Relaxed structures: P-3m1 Ni2In3(10-10) on Pna21 BeSiN2(010)

4 cells of Ni2In3(10-10) on 4 of BeSiN2(010), with [2-423] along [100]; the film is strained by +4.0% and −3.1% in the plane and +0.0% along its normal. The learned potential PET-MAD placed the film on the substrate, for up to three pairs of terminations. DFT then relaxed up to 6 Å on each side of the interface, with the rest of the substrate held and the rest of the film rigid, and the same atoms of each slab alone.

The interface (48 Be, 48 In, 96 N, 32 Ni and 48 Si atoms), relaxed in r2SCAN+rVV10:
272
Lattice="0 9.9389 0 -9.3444 -4.9695 0 0 0 44.8" pbc="T T F"
N -8.76 -2.074 6.547
N -4.087 -2.074 6.547
N -8.76 2.895 6.547
N -4.087 2.895 6.547
N -6.373 -0.449 6.613
N -1.701 -0.449 6.613
N -6.373 4.52 6.613
N -1.701 4.52 6.613
Si -7.159 -1.914 6.775
Be -4.768 -0.63 6.768
Si -7.159 3.055 6.775
Si -2.487 3.055 6.775
Be -4.768 4.339 6.768
Be -0.096 4.339 6.768
Si -2.487 8.024 6.775
Be -0.096 9.309 6.768
Be -9.341 -2.928 7.886
N -6.425 -2.927 7.935
Be -9.341 2.042 7.886
N -6.425 2.042 7.935
Be -4.668 2.042 7.886
N -1.753 2.042 7.935
Be -4.668 7.011 7.886
N -1.753 7.012 7.935
N -8.75 -4.595 7.987
N -8.75 0.374 7.987
Si -7.004 0.423 7.958
N -4.078 0.374 7.987
Si -2.332 0.423 7.958
N -4.078 5.344 7.987
Si -7.004 5.393 7.958
Si -2.332 5.393 7.958
N -8.775 -2.065 9.439
N -4.103 -2.065 9.439
Si -9.341 -0.427 9.429
N -6.42 -0.384 9.404
Si -4.669 -0.427 9.429
N -1.748 -0.384 9.404
N -8.775 2.905 9.439
N -4.103 2.905 9.439
Si -9.341 4.543 9.429
Si -4.669 4.543 9.429
N -6.42 4.585 9.404
N -1.748 4.585 9.404
Be -7.014 -2.064 9.46
Be -7.014 2.905 9.46
Be -2.342 2.905 9.46
Be -2.342 7.875 9.46
N -8.78 -4.545 10.832
Si -9.342 -2.907 10.845
N -8.78 0.425 10.832
Be -7.007 0.41 10.844
N -4.108 0.425 10.832
Be -2.335 0.41 10.844
Si -9.342 2.063 10.845
Si -4.669 2.063 10.845
Be -7.007 5.38 10.844
N -4.108 5.394 10.832
Be -2.335 5.38 10.844
Si -4.669 7.032 10.845
N -6.418 -2.878 10.863
N -6.418 2.091 10.863
N -1.746 2.091 10.863
N -1.746 7.06 10.863
N -8.754 -2.091 12.264
Si -7.006 -2.063 12.281
N -4.082 -2.091 12.264
Be -9.343 -0.41 12.282
N -6.444 -0.422 12.299
Be -4.671 -0.41 12.282
N -1.772 -0.422 12.299
N -8.754 2.878 12.264
Si -7.006 2.907 12.281
N -4.082 2.878 12.264
Si -2.333 2.907 12.281
N -6.444 4.547 12.299
N -1.772 4.547 12.299
Be -9.343 4.559 12.282
Be -4.671 4.559 12.282
Si -2.333 7.876 12.281
N -8.754 -4.576 13.732
Be -9.343 -2.895 13.714
N -6.444 -2.907 13.697
N -8.754 0.394 13.732
Si -7.006 0.422 13.715
N -4.082 0.394 13.732
Si -2.333 0.422 13.715
Be -9.343 2.075 13.714
N -6.444 2.063 13.697
Be -4.671 2.074 13.714
N -1.772 2.062 13.697
Si -7.006 5.391 13.715
N -4.082 5.363 13.732
Si -2.333 5.391 13.715
Be -4.671 7.044 13.714
N -1.772 7.032 13.697
N -6.418 -0.394 15.133
N -1.746 -0.394 15.133
N -6.418 4.576 15.133
N -1.746 4.576 15.133
N -8.78 -2.063 15.168
Be -7.007 -2.075 15.151
N -4.108 -2.062 15.168
Si -9.342 -0.422 15.15
Si -4.669 -0.422 15.15
N -8.78 2.907 15.168
Be -7.007 2.895 15.151
N -4.108 2.907 15.168
Be -2.335 2.895 15.151
Si -9.342 4.548 15.15
Si -4.669 4.548 15.15
Be -2.335 7.864 15.151
N -8.78 -4.547 16.566
Si -9.342 -2.907 16.584
N -6.418 -2.878 16.601
N -8.78 0.422 16.566
Be -7.007 0.41 16.583
N -4.108 0.422 16.566
Be -2.335 0.41 16.583
Si -9.342 2.063 16.584
N -6.418 2.091 16.601
Si -4.669 2.063 16.584
N -1.746 2.091 16.601
Be -7.007 5.38 16.583
N -4.108 5.392 16.566
Be -2.335 5.38 16.583
Si -4.669 7.032 16.584
N -1.746 7.06 16.601
N -8.758 -2.087 18.004
Si -7.01 -2.062 18.016
N -4.084 -2.091 18.001
N -6.445 -0.422 18.029
Be -4.674 -0.41 18.014
N -1.768 -0.427 18.016
N -8.754 2.879 18.001
Si -7.004 2.908 18.017
N -4.081 2.878 18.013
Si -2.333 2.906 18.028
N -6.438 4.547 18.026
N -1.768 4.545 18.04
Be -9.339 4.558 18.01
Be -4.666 4.551 18.028
Be 0 4.556 18.025
Si -2.336 7.87 18.021
N -6.446 -2.901 19.425
Si -7.006 0.432 19.433
N -4.086 0.403 19.445
Si -2.339 0.428 19.409
N -6.433 2.068 19.425
N -1.773 2.066 19.448
Si -6.997 5.396 19.43
Si -2.337 5.387 19.45
N -1.779 7.027 19.437
N -8.749 -4.564 19.451
N -8.757 0.391 19.476
Be -4.663 2.077 19.491
Be -0.009 2.082 19.461
N -4.084 5.342 19.484
Be -4.677 7.04 19.45
Be -0.006 7.033 19.454
N -1.744 -0.407 20.824
N -8.776 -2.037 20.922
Be -7.026 -2.047 20.901
N -4.137 -2.045 20.882
Si -9.341 -0.4 20.925
N -6.417 -0.367 20.875
Si -4.662 -0.4 20.884
N -8.77 2.909 20.869
Be -6.997 2.897 20.902
Si -9.343 4.529 20.851
Si -4.654 4.536 20.939
N -6.406 4.57 20.862
N -1.746 4.584 20.903
Be -2.369 7.875 20.933
N -4.074 2.911 21.026
Be -2.324 2.915 21.009
Be -2.378 0.585 21.987
Be -7.092 0.645 22.055
Be -7.099 5.52 22.058
Be -2.441 5.583 22.088
N -3.999 0.429 22.248
N -8.727 -4.615 22.259
N -6.49 -2.929 22.275
N -8.724 0.525 22.282
N -6.418 2.078 22.281
N -4.077 5.466 22.284
N -1.758 7.021 22.294
Si -4.771 7.052 22.294
Si -0.047 7.145 22.349
Si -9.234 -2.942 22.37
N -1.617 1.995 22.355
Si -4.7 2.04 22.475
Ni -7.503 -2.208 23.724
Ni -9.133 4 23.728
In -3.997 -1.369 24.143
In -6.749 3.462 24.124
Ni -1.543 7.015 24.249
In -9.043 -0.068 24.475
In -2.132 1.835 24.463
Ni -4.463 2.57 24.691
In -4.01 5.144 24.748
Ni -8.752 2.405 25.633
Ni -6.378 6.103 25.594
In -8.852 -2.707 25.741
In -1.526 -0.807 25.741
In -6.439 1.097 25.705
Ni -1.883 3.973 25.793
Ni -4.022 0.283 25.949
In -5.748 -1.589 26.765
In -1.42 6.187 26.822
In -8.064 4.617 26.855
In -3.623 2.503 27.067
In -5.289 5.702 28.012
Ni -7.637 -2.995 28.123
Ni -5.378 0.733 28.177
In -7.769 1.979 28.19
In -0.683 3.332 28.162
Ni -0.664 8.265 28.169
In -3.031 -0.435 28.254
Ni -2.938 4.577 28.269
Ni -5.198 -1.788 29.438
In -7.51 -0.556 29.437
In -0.502 0.686 29.437
Ni -2.862 1.939 29.438
In -5.174 3.171 29.437
Ni -7.535 4.424 29.438
Ni -0.526 5.666 29.438
In -2.838 6.898 29.437
In -7.029 -3.3 30.699
In -4.692 0.427 30.699
In -2.356 4.154 30.699
In -0.02 7.881 30.699
Ni -6.522 -1.083 31.961
In -8.883 0.171 31.962
In -1.875 1.413 31.962
Ni -4.186 2.644 31.961
In -6.547 3.898 31.962
Ni -8.858 5.129 31.961
Ni -1.85 6.371 31.961
In -4.211 7.625 31.962
In -8.663 -2.426 33.198
Ni -4.021 0.061 33.211
In -6.327 1.301 33.198
Ni -8.694 2.546 33.211
Ni -1.685 3.788 33.211
In -3.991 5.028 33.198
Ni -6.357 6.273 33.211
In -1.655 8.755 33.198
In -5.891 -1.428 34.488
In -3.555 2.299 34.488
In -8.227 4.784 34.488
In -1.219 6.026 34.488
Ni -7.671 -2.956 35.733
In -3.015 -0.494 35.681
Ni -5.335 0.771 35.733
In -7.687 1.991 35.681
In -0.679 3.233 35.681
Ni -2.999 4.498 35.733
In -5.351 5.718 35.681
Ni -0.663 8.225 35.733
Ni -5.23 -1.799 37
Ni -2.894 1.928 37
Ni -7.566 4.413 37
Ni -0.558 5.655 37
In -7.557 -0.581 37.122
In -0.549 0.662 37.122
In -5.221 3.147 37.122
In -2.885 6.874 37.122
In -6.771 -3.461 38.276
In -4.435 0.266 38.276
In -9.107 2.751 38.276
In -2.099 3.993 38.276

The strained slab of P-3m1 Ni2In3(10-10) alone (48 In and 32 Ni atoms), relaxed in r2SCAN+rVV10:
80
Lattice="0 9.9389 0 -9.3444 -4.9695 0 0 0 28" pbc="T T F"
In -4.299 -2.241 7.108
In -8.971 0.245 7.109
In -1.962 1.487 7.109
In -6.634 3.972 7.109
Ni -6.651 -1.156 7.297
Ni -4.314 2.571 7.298
Ni -8.987 5.055 7.297
Ni -1.979 6.297 7.297
In -8.711 -2.459 8.115
In -6.375 1.268 8.115
In -4.039 4.995 8.117
In -1.703 8.721 8.113
Ni -4.069 0.115 8.313
Ni -8.741 2.6 8.314
Ni -1.733 3.842 8.314
Ni -6.406 6.327 8.314
In -5.859 -1.421 9.641
In -3.522 2.305 9.641
In -8.195 4.79 9.642
In -1.187 6.033 9.641
In -3.01 -0.482 10.758
In -7.682 2.003 10.758
In -0.674 3.245 10.758
In -5.346 5.73 10.759
Ni -7.658 -2.95 10.865
Ni -5.321 0.777 10.865
Ni -2.986 4.504 10.864
Ni -0.649 8.231 10.865
Ni -5.19 -1.803 12.107
In -7.502 -0.572 12.106
In -0.493 0.671 12.106
Ni -2.854 1.924 12.107
In -5.165 3.155 12.106
Ni -7.526 4.409 12.107
Ni -0.518 5.651 12.107
In -2.829 6.883 12.106
In -7.02 -3.315 13.368
In -4.684 0.412 13.368
In -2.348 4.139 13.368
In -0.012 7.866 13.368
Ni -6.514 -1.098 14.63
In -8.874 0.156 14.631
In -1.866 1.398 14.631
Ni -4.178 2.629 14.63
In -6.538 3.883 14.631
Ni -8.85 5.114 14.63
Ni -1.842 6.356 14.63
In -4.202 7.61 14.631
In -8.655 -2.442 15.867
Ni -4.013 0.046 15.88
In -6.318 1.285 15.867
Ni -8.685 2.53 15.88
Ni -1.677 3.773 15.88
In -3.982 5.013 15.867
Ni -6.349 6.258 15.88
In -1.646 8.74 15.867
In -5.883 -1.443 17.157
In -3.547 2.284 17.157
In -8.219 4.769 17.157
In -1.211 6.011 17.157
Ni -7.663 -2.971 18.402
In -3.007 -0.509 18.35
Ni -5.327 0.756 18.402
In -7.679 1.976 18.35
In -0.671 3.218 18.35
Ni -2.991 4.483 18.402
In -5.343 5.703 18.35
Ni -0.655 8.21 18.402
Ni -5.222 -1.814 19.669
Ni -2.886 1.913 19.669
Ni -7.558 4.398 19.669
Ni -0.549 5.64 19.669
In -7.548 -0.596 19.791
In -0.54 0.647 19.791
In -5.212 3.131 19.791
In -2.876 6.858 19.791
In -6.763 -3.476 20.945
In -4.426 0.251 20.945
In -9.099 2.736 20.945
In -2.09 3.978 20.945

The interface (48 Be, 48 In, 96 N, 32 Ni and 48 Si atoms), relaxed in r2SCAN+rVV10:
272
Lattice="0 9.9389 0 -9.3444 -4.9695 0 0 0 44.8" pbc="T T F"
N -8.725 -4.514 6.723
N -6.356 -2.869 6.659
N -8.725 0.455 6.723
N -4.053 0.455 6.723
N -6.356 2.101 6.659
N -1.684 2.101 6.659
N -4.053 5.425 6.723
N -1.684 7.07 6.659
Si -7.089 0.672 6.912
Si -2.417 0.672 6.912
Be -4.794 1.942 6.868
Be -0.122 1.942 6.868
Si -7.089 5.641 6.912
Si -2.417 5.641 6.912
Be -4.794 6.911 6.868
Be -0.122 6.911 6.868
Be -6.993 -2.039 8.013
Be -6.993 2.931 8.013
Be -2.321 2.931 8.013
Be -2.321 7.9 8.013
N -8.773 -2.065 8.104
N -4.101 -2.065 8.104
Si -9.334 -0.431 8.066
N -6.409 -0.404 8.055
Si -4.662 -0.431 8.066
N -1.736 -0.404 8.055
N -8.773 2.904 8.104
N -4.101 2.904 8.104
Si -9.334 4.538 8.066
Si -4.662 4.538 8.066
N -6.409 4.565 8.055
N -1.736 4.565 8.055
N -8.784 -4.558 9.514
Si -9.341 -2.912 9.538
N -8.784 0.411 9.514
N -4.112 0.411 9.514
Si -9.341 2.058 9.538
Si -4.669 2.058 9.538
N -4.112 5.381 9.514
Si -4.669 7.027 9.538
N -6.414 -2.88 9.551
Be -7.01 0.413 9.572
Be -2.338 0.413 9.572
N -6.414 2.089 9.551
N -1.741 2.089 9.551
Be -7.01 5.383 9.572
Be -2.338 5.383 9.572
N -1.741 7.059 9.551
N -8.751 -2.092 10.945
N -4.079 -2.092 10.945
N -8.751 2.878 10.945
N -4.079 2.878 10.945
Si -7.006 -2.063 10.96
Be -9.343 -0.41 10.961
N -6.444 -0.422 10.977
Be -4.671 -0.41 10.961
N -1.772 -0.422 10.977
Si -7.006 2.907 10.96
Si -2.333 2.907 10.96
N -6.444 4.547 10.977
N -1.772 4.547 10.977
Be -9.343 4.559 10.961
Be -4.671 4.559 10.961
Si -2.333 7.876 10.96
N -8.754 -4.576 12.411
Be -9.343 -2.895 12.393
N -6.444 -2.907 12.376
N -8.754 0.394 12.411
Si -7.006 0.422 12.394
N -4.082 0.394 12.411
Si -2.333 0.422 12.394
Be -9.343 2.075 12.393
N -6.444 2.063 12.376
Be -4.671 2.074 12.393
N -1.772 2.062 12.376
Si -7.006 5.391 12.394
N -4.082 5.363 12.411
Si -2.333 5.391 12.394
Be -4.671 7.044 12.393
N -1.772 7.032 12.376
N -8.78 -2.063 13.847
Be -7.007 -2.075 13.83
N -4.108 -2.062 13.847
Si -9.342 -0.422 13.829
N -6.418 -0.394 13.812
Si -4.669 -0.422 13.829
N -1.746 -0.394 13.812
N -8.78 2.907 13.847
Be -7.007 2.895 13.83
N -4.108 2.907 13.847
Be -2.335 2.895 13.83
Si -9.342 4.548 13.829
Si -4.669 4.548 13.829
N -6.418 4.576 13.812
N -1.746 4.576 13.812
Be -2.335 7.864 13.83
N -8.78 -4.547 15.245
N -8.78 0.422 15.245
N -4.108 0.422 15.245
N -4.108 5.392 15.245
Si -9.342 -2.907 15.263
N -6.418 -2.878 15.28
Be -7.007 0.41 15.262
Be -2.335 0.41 15.262
Si -9.342 2.063 15.263
N -6.418 2.091 15.28
Si -4.669 2.063 15.263
N -1.746 2.091 15.28
Be -7.007 5.38 15.262
Be -2.335 5.38 15.262
Si -4.669 7.032 15.263
N -1.746 7.06 15.28
N -8.754 -2.091 16.681
Si -7.006 -2.063 16.698
N -4.082 -2.091 16.681
Be -9.343 -0.41 16.7
N -6.444 -0.422 16.716
Be -4.671 -0.41 16.7
N -1.772 -0.422 16.716
N -8.754 2.878 16.681
Si -7.006 2.907 16.698
N -4.082 2.878 16.681
Si -2.333 2.907 16.698
N -6.444 4.547 16.716
N -1.772 4.547 16.716
Be -9.343 4.559 16.7
Be -4.671 4.559 16.7
Si -2.333 7.876 16.698
N -8.754 -4.577 18.144
Be -9.34 -2.894 18.124
N -6.444 -2.903 18.123
N -8.754 0.403 18.14
Si -7.004 0.427 18.133
N -4.08 0.393 18.138
Si -2.329 0.419 18.134
Be -9.341 2.076 18.144
N -6.444 2.067 18.118
Be -4.675 2.074 18.119
N -1.767 2.06 18.113
Si -7.004 5.394 18.136
N -4.078 5.367 18.137
Si -2.329 5.389 18.137
Be -4.675 7.04 18.123
N -1.771 7.031 18.118
N -6.417 -0.393 19.547
Si -4.672 -0.433 19.543
N -1.745 -0.407 19.543
Si -4.668 4.543 19.541
N -6.411 4.587 19.549
N -8.775 -2.053 19.558
Be -7.015 -2.059 19.595
N -4.12 -2.078 19.572
Si -9.34 -0.408 19.553
N -8.79 2.897 19.606
Be -7.017 2.909 19.599
N -4.104 2.901 19.553
Be -2.326 2.892 19.555
Si -9.339 4.538 19.558
N -1.743 4.568 19.552
Be -2.334 7.857 19.559
N -8.751 -4.545 20.969
Si -9.298 -2.912 20.979
N -8.77 0.442 20.983
N -4.092 0.424 20.961
Be -2.321 0.406 21.044
Be -7.005 0.458 21.031
Si -4.695 2.044 20.956
N -1.705 2.041 21.019
N -6.423 2.093 21.021
N -4.092 5.399 20.971
Si -4.718 7.017 20.988
N -1.743 7.012 21.048
N -6.437 -2.866 21.115
Si -9.327 2.086 21.079
Be -6.994 5.361 21.073
Be -2.325 5.383 21.077
Be -4.802 -0.459 22.21
Be -4.729 4.425 22.176
Be -0.098 4.435 22.173
Be -0.081 9.447 22.228
N -8.706 -2.027 22.329
N -4.125 -1.992 22.309
N -4.026 2.92 22.28
Si -2.308 2.977 22.336
Si -2.425 7.956 22.309
N -1.709 -0.47 22.381
N -6.394 -0.284 22.427
N -8.707 2.979 22.428
N -6.325 4.482 22.394
N -1.672 4.531 22.427
Si -6.989 -1.891 22.539
Si -6.972 2.855 22.557
Ni -6.468 0.932 24.062
In -6.23 5.726 24.23
Ni -3.905 7.358 24.188
In -9.128 -3.179 24.401
Ni -1.738 3.593 24.395
Ni -8.566 4.18 24.369
In -4.089 2.361 24.473
In -1.736 8.868 24.688
Ni -6.541 -1.773 24.89
In -8.755 -0.305 24.96
In -2.008 6.029 25.394
In -4.409 -0.271 25.533
In -6.528 3.258 25.639
Ni -1.984 1.221 25.669
Ni -4.228 4.711 25.66
Ni -8.914 2.147 25.769
In -4.75 6.962 26.748
In -9.234 4.616 26.83
In -6.93 0.671 26.871
In -2.285 3.368 26.898
In -7.615 -2.045 27.948
Ni -5.226 -0.833 28.108
In -2.886 0.49 28.054
Ni -0.591 1.725 28.136
Ni -7.577 2.926 28.096
In -5.216 4.22 28.115
Ni -2.958 5.502 28.11
In -0.595 6.71 28.11
Ni -7.723 0.396 29.342
In -5.411 1.628 29.341
Ni -3.05 2.881 29.342
In -0.739 4.113 29.341
In -7.747 5.355 29.341
Ni -5.387 6.608 29.342
In -3.075 7.84 29.341
Ni -0.714 9.093 29.342
In -5.893 -1.116 30.604
In -1.22 1.369 30.604
In -8.229 2.611 30.604
In -3.556 5.096 30.604
In -8.711 -0.129 31.866
Ni -6.399 1.102 31.865
In -4.038 2.355 31.866
Ni -1.727 3.586 31.865
Ni -8.735 4.829 31.865
In -6.375 6.082 31.866
Ni -4.063 7.313 31.865
In -1.702 8.567 31.866
In -8.93 -2.727 33.102
Ni -6.564 -1.482 33.115
In -4.258 -0.242 33.102
Ni -1.891 1.003 33.115
Ni -8.9 2.245 33.115
In -6.594 3.485 33.102
Ni -4.228 4.73 33.115
In -1.922 5.97 33.102
In -7.03 0.757 34.392
In -2.358 3.241 34.392
In -4.694 6.969 34.392
In -0.021 9.453 34.392
In -7.57 -2.037 35.586
Ni -5.25 -0.772 35.637
In -2.898 0.448 35.586
Ni -0.577 1.713 35.637
Ni -7.586 2.955 35.637
In -5.234 4.175 35.586
Ni -2.913 5.44 35.637
In -0.561 6.66 35.586
Ni -7.691 0.385 36.905
Ni -3.019 2.87 36.905
Ni -5.355 6.597 36.905
Ni -0.683 9.082 36.905
In -5.364 1.604 37.026
In -0.692 4.089 37.026
In -7.7 5.331 37.026
In -3.028 7.816 37.026
In -6.15 -1.276 38.18
In -1.478 1.208 38.18
In -8.486 2.451 38.18
In -3.814 4.935 38.18

The interface (48 Be, 48 In, 96 N, 32 Ni and 48 Si atoms), relaxed in r2SCAN+rVV10:
272
Lattice="0 9.9389 0 -9.3444 -4.9695 0 0 0 44.8" pbc="T T F"
N -8.76 -2.074 6.713
N -4.087 -2.074 6.713
N -8.76 2.895 6.713
N -4.087 2.895 6.713
N -6.373 -0.449 6.78
N -1.701 -0.449 6.78
N -6.373 4.52 6.78
N -1.701 4.52 6.78
Si -7.159 -1.914 6.942
Be -4.768 -0.63 6.935
Si -7.159 3.055 6.942
Si -2.487 3.055 6.942
Be -4.768 4.339 6.935
Be -0.096 4.339 6.935
Si -2.487 8.024 6.942
Be -0.096 9.309 6.935
Be -9.341 -2.928 8.053
N -6.425 -2.927 8.102
Si -7.004 0.423 8.125
Si -2.332 0.423 8.125
Be -9.341 2.042 8.053
N -6.425 2.042 8.102
Be -4.668 2.042 8.053
N -1.753 2.042 8.102
Si -7.004 5.393 8.125
Si -2.332 5.393 8.125
Be -4.668 7.011 8.053
N -1.753 7.012 8.102
N -8.75 -4.595 8.154
N -8.75 0.374 8.154
N -4.078 0.374 8.154
N -4.078 5.344 8.154
N -8.775 -2.065 9.605
Be -7.014 -2.064 9.627
N -4.103 -2.065 9.605
Si -9.341 -0.427 9.596
N -6.42 -0.384 9.57
Si -4.669 -0.427 9.596
N -1.748 -0.384 9.57
N -8.775 2.905 9.605
Be -7.014 2.905 9.627
N -4.103 2.905 9.605
Be -2.342 2.905 9.627
Si -9.341 4.543 9.596
Si -4.669 4.543 9.596
N -6.42 4.585 9.57
N -1.748 4.585 9.57
Be -2.342 7.875 9.627
N -8.78 -4.545 10.999
Si -9.342 -2.907 11.012
N -6.418 -2.878 11.029
N -8.78 0.425 10.999
Be -7.007 0.41 11.011
N -4.108 0.425 10.999
Be -2.335 0.41 11.011
Si -9.342 2.063 11.012
N -6.418 2.091 11.029
Si -4.669 2.063 11.012
N -1.746 2.091 11.029
Be -7.007 5.38 11.011
N -4.108 5.394 10.999
Be -2.335 5.38 11.011
Si -4.669 7.032 11.012
N -1.746 7.06 11.029
N -8.754 -2.091 12.43
Si -7.006 -2.063 12.447
N -4.082 -2.091 12.43
Be -9.343 -0.41 12.449
Be -4.671 -0.41 12.449
N -8.754 2.878 12.43
Si -7.006 2.907 12.447
N -4.082 2.878 12.43
Si -2.333 2.907 12.447
Be -9.343 4.559 12.449
Be -4.671 4.559 12.449
Si -2.333 7.876 12.447
N -6.444 -0.422 12.465
N -1.772 -0.422 12.465
N -6.444 4.547 12.465
N -1.772 4.547 12.465
N -8.754 -4.576 13.899
Be -9.343 -2.895 13.88
N -6.444 -2.907 13.864
N -8.754 0.394 13.899
Si -7.006 0.422 13.882
N -4.082 0.394 13.899
Si -2.333 0.422 13.882
Be -9.343 2.075 13.88
N -6.444 2.063 13.864
Be -4.671 2.074 13.88
N -1.772 2.062 13.864
Si -7.006 5.391 13.882
N -4.082 5.363 13.899
Si -2.333 5.391 13.882
Be -4.671 7.044 13.88
N -1.772 7.032 13.864
N -8.78 -2.063 15.335
Be -7.007 -2.075 15.318
N -4.108 -2.062 15.335
Si -9.342 -0.422 15.317
N -6.418 -0.394 15.3
Si -4.669 -0.422 15.317
N -1.746 -0.394 15.3
N -8.78 2.907 15.335
Be -7.007 2.895 15.318
N -4.108 2.907 15.335
Be -2.335 2.895 15.318
Si -9.342 4.548 15.317
Si -4.669 4.548 15.317
N -6.418 4.576 15.3
N -1.746 4.576 15.3
Be -2.335 7.864 15.318
N -8.78 -4.547 16.733
N -8.78 0.422 16.733
Be -7.007 0.41 16.75
N -4.108 0.422 16.733
Be -2.335 0.41 16.75
Be -7.007 5.38 16.75
N -4.108 5.392 16.733
Be -2.335 5.38 16.75
Si -9.342 -2.907 16.751
N -6.418 -2.878 16.768
Si -9.342 2.063 16.751
N -6.418 2.091 16.768
Si -4.669 2.063 16.751
N -1.746 2.091 16.768
Si -4.669 7.032 16.751
N -1.746 7.06 16.768
N -8.752 -2.09 18.165
Si -7.003 -2.063 18.184
N -4.084 -2.088 18.182
Be -9.341 -0.412 18.172
N -6.435 -0.425 18.196
Be -4.667 -0.414 18.194
N -1.772 -0.423 18.197
N -8.757 2.879 18.169
Si -7.008 2.906 18.183
N -4.085 2.881 18.173
Si -2.337 2.908 18.187
N -6.441 4.545 18.183
Be -4.671 4.562 18.187
N -1.771 4.551 18.193
Si -2.335 7.876 18.197
Be 0.001 9.524 18.181
N -8.757 -4.591 19.616
N -6.436 -2.905 19.594
N -8.746 0.396 19.602
Si -6.995 0.426 19.596
Si -2.335 0.427 19.6
N -6.443 2.065 19.597
Be -4.672 2.089 19.641
N -1.774 2.066 19.595
Be -0.002 2.061 19.606
Si -7.006 5.392 19.584
N -4.091 5.382 19.625
Si -2.345 5.408 19.591
N -1.78 7.044 19.622
Be -0.011 7.044 19.623
N -4.084 0.392 19.653
Be -4.669 7.051 19.661
N -8.758 -2.057 21.042
Si -9.342 -0.437 21.001
N -6.407 -0.38 21.048
N -1.747 -0.376 21.048
N -6.415 4.557 21.005
N -1.742 4.598 21.017
Be -6.998 -2.069 21.075
Si -4.658 -0.404 21.103
N -8.798 2.898 21.083
Be -7.016 2.894 21.074
Be -2.35 2.942 21.124
N -4.115 2.956 21.094
Si -9.342 4.539 21.061
Si -4.658 4.596 21.084
N -4.094 -2.022 21.216
Be -2.356 7.902 21.201
Be -7.101 0.593 22.227
Be -2.384 0.701 22.176
Be -7.096 5.522 22.156
Be -2.435 5.581 22.214
N -8.714 -4.527 22.405
N -6.397 -2.982 22.385
N -8.747 0.393 22.394
N -4.023 0.556 22.426
Si -0.046 2.029 22.426
N -4.026 5.434 22.442
N -6.446 2.058 22.489
N -1.72 2.108 22.46
Si -4.728 2.178 22.544
Si -0.031 6.995 22.518
N -1.731 7.009 22.601
Si -4.683 7.025 22.671
In -7.673 2.99 24.182
In -0.213 4.063 24.203
In -7.077 -2.774 24.372
In -3.825 0.042 24.535
In -4.081 3.383 24.827
In -2.091 6.93 24.912
Ni -4.632 -2.245 25.015
In -9.124 -4.44 25.503
Ni -1.977 1.898 25.636
Ni -8.911 1.074 25.693
Ni -6.638 4.767 25.656
In -6.629 -0.282 25.759
Ni -1.966 4.557 26.17
In -4.422 5.678 26.679
In -6.554 2.378 26.823
Ni -6.668 -2.791 26.871
In -2.103 -0.517 26.857
Ni -4.355 0.939 26.855
Ni -9.06 3.31 26.88
In -9.199 -1.772 26.995
In -4.83 -1.36 27.97
In -2.681 2.542 27.983
In -0.358 6.103 28.041
In -7.312 4.954 28.107
Ni -3.088 0.207 29.267
In -5.398 1.414 29.322
Ni -7.767 2.669 29.289
In -3.058 5.182 29.287
Ni -5.373 6.416 29.282
In -7.666 -2.26 29.363
Ni -0.779 3.923 29.355
In -0.701 8.899 29.362
Ni -5.566 -0.942 30.572
In -7.927 0.311 30.572
In -0.919 1.553 30.572
Ni -3.23 2.785 30.572
In -5.591 4.038 30.572
Ni -7.902 5.27 30.572
Ni -0.894 6.512 30.572
In -3.255 7.765 30.572
In -6.072 -3.157 31.834
In -3.736 0.57 31.834
In -8.408 3.054 31.834
In -1.4 4.297 31.834
In -8.89 -4.144 33.097
Ni -4.242 -1.647 33.095
In -6.554 -0.417 33.097
Ni -8.915 0.837 33.095
Ni -1.906 2.08 33.095
In -4.218 3.31 33.097
Ni -6.579 4.564 33.095
In -1.882 7.038 33.097
Ni -6.746 -2.781 34.344
Ni -4.41 0.946 34.344
Ni -9.082 3.431 34.344
Ni -2.074 4.673 34.344
In -9.09 -1.558 34.419
In -2.082 -0.316 34.419
In -6.754 2.169 34.419
In -4.418 5.896 34.419
In -4.907 -1.278 35.56
In -2.571 2.45 35.56
In -7.243 4.934 35.56
In -0.234 6.177 35.56
Ni -3.115 0.253 36.902
Ni -7.787 2.738 36.902
Ni -0.779 3.98 36.902
Ni -5.451 6.465 36.902
In -7.758 -2.291 37.052
In -5.422 1.437 37.052
In -3.086 5.164 37.052
In -0.75 8.891 37.052
Ni -5.712 -0.976 37.9
Ni -3.376 2.751 37.9
Ni -8.048 5.236 37.9
Ni -1.04 6.478 37.9
In -8.043 0.414 38.147
In -1.034 1.656 38.147
In -5.707 4.141 38.147
In -3.37 7.868 38.147
